Relaxed structures: HfPdCuIn

In HfPdCuIn, every Pd atom was replaced by Pt or Au. Each began in the structure of HfPdCuIn, and the atoms and the lattice relaxed within its symmetry.

HfPdCuIn (F-43m), relaxed in PBEsol (VASP):
{"group": "F-43m", "cell": {"a": 6.414}, "sites": [["Cu", "4d", 0.25, 0.25, 0.75], ["Hf", "4a", 0, 0, 0], ["In", "4b", 0, 0, 0.5], ["Pd", "4c", 0.25, 0.25, 0.25]]}

HfPdCuIn (F-43m), relaxed in vdW-DF3-opt2 (Quantum ESPRESSO):
{"group": "F-43m", "cell": {"a": 6.443}, "sites": [["Cu", "4d", 0.25, 0.25, 0.75], ["Hf", "4a", 0, 0, 0], ["In", "4b", 0, 0, 0.5], ["Pd", "4c", 0.25, 0.25, 0.25]]}

HfPdCuIn (F-43m), relaxed in HSE06 (VASP):
{"group": "F-43m", "cell": {"a": 6.461}, "sites": [["Cu", "4d", 0.25, 0.25, 0.75], ["Hf", "4a", 0, 0, 0], ["In", "4b", 0, 0, 0.5], ["Pd", "4c", 0.25, 0.25, 0.25]]}

HfPtCuIn (F-43m), relaxed in PBEsol (VASP):
{"group": "F-43m", "cell": {"a": 6.434}, "sites": [["Cu", "4d", 0.25, 0.25, 0.75], ["Hf", "4a", 0, 0, 0], ["In", "4b", 0, 0, 0.5], ["Pt", "4c", 0.25, 0.25, 0.25]]}

HfPtCuIn (F-43m), relaxed in vdW-DF3-opt2 (Quantum ESPRESSO):
{"group": "F-43m", "cell": {"a": 6.463}, "sites": [["Cu", "4d", 0.25, 0.25, 0.75], ["Hf", "4a", 0, 0, 0], ["In", "4b", 0, 0, 0.5], ["Pt", "4c", 0.25, 0.25, 0.25]]}

HfPtCuIn (F-43m), relaxed in HSE06 (VASP):
{"group": "F-43m", "cell": {"a": 6.47}, "sites": [["Cu", "4d", 0.25, 0.25, 0.75], ["Hf", "4a", 0, 0, 0], ["In", "4b", 0, 0, 0.5], ["Pt", "4c", 0.25, 0.25, 0.25]]}

HfAuCuIn (F-43m), relaxed in PBEsol (VASP):
{"group": "F-43m", "cell": {"a": 6.521}, "sites": [["Au", "4c", 0.25, 0.25, 0.25], ["Cu", "4d", 0.25, 0.25, 0.75], ["Hf", "4a", 0, 0, 0], ["In", "4b", 0, 0, 0.5]]}

HfAuCuIn (F-43m), relaxed in vdW-DF3-opt2 (Quantum ESPRESSO):
{"group": "F-43m", "cell": {"a": 6.554}, "sites": [["Au", "4c", 0.25, 0.25, 0.25], ["Cu", "4d", 0.25, 0.25, 0.75], ["Hf", "4a", 0, 0, 0], ["In", "4b", 0, 0, 0.5]]}

HfAuCuIn (F-43m), relaxed in HSE06 (VASP):
{"group": "F-43m", "cell": {"a": 6.569}, "sites": [["Au", "4c", 0.25, 0.25, 0.25], ["Cu", "4d", 0.25, 0.25, 0.75], ["Hf", "4a", 0, 0, 0], ["In", "4b", 0, 0, 0.5]]}

HfAuCuIn (F-43m), held on the lattice of HfPdCuIn, relaxed in r2SCAN (VASP):
{"group": "F-43m", "cell": {"a": 6.453}, "sites": [["Au", "4c", 0.25, 0.25, 0.25], ["Cu", "4d", 0.25, 0.25, 0.75], ["Hf", "4a", 0, 0, 0], ["In", "4b", 0, 0, 0.5]]}

HfAuCuIn (F-43m), held on the lattice of HfPdCuIn, relaxed in PBEsol (VASP):
{"group": "F-43m", "cell": {"a": 6.414}, "sites": [["Au", "4c", 0.25, 0.25, 0.25], ["Cu", "4d", 0.25, 0.25, 0.75], ["Hf", "4a", 0, 0, 0], ["In", "4b", 0, 0, 0.5]]}

HfAuCuIn (F-43m), held on the lattice of HfPdCuIn, relaxed in vdW-DF3-opt2 (Quantum ESPRESSO):
{"group": "F-43m", "cell": {"a": 6.443}, "sites": [["Au", "4c", 0.25, 0.25, 0.25], ["Cu", "4d", 0.25, 0.25, 0.75], ["Hf", "4a", 0, 0, 0], ["In", "4b", 0, 0, 0.5]]}

HfAuCuIn (F-43m), held on the lattice of HfPdCuIn, relaxed in HSE06 (VASP):
{"group": "F-43m", "cell": {"a": 6.461}, "sites": [["Au", "4c", 0.25, 0.25, 0.25], ["Cu", "4d", 0.25, 0.25, 0.75], ["Hf", "4a", 0, 0, 0], ["In", "4b", 0, 0, 0.5]]}
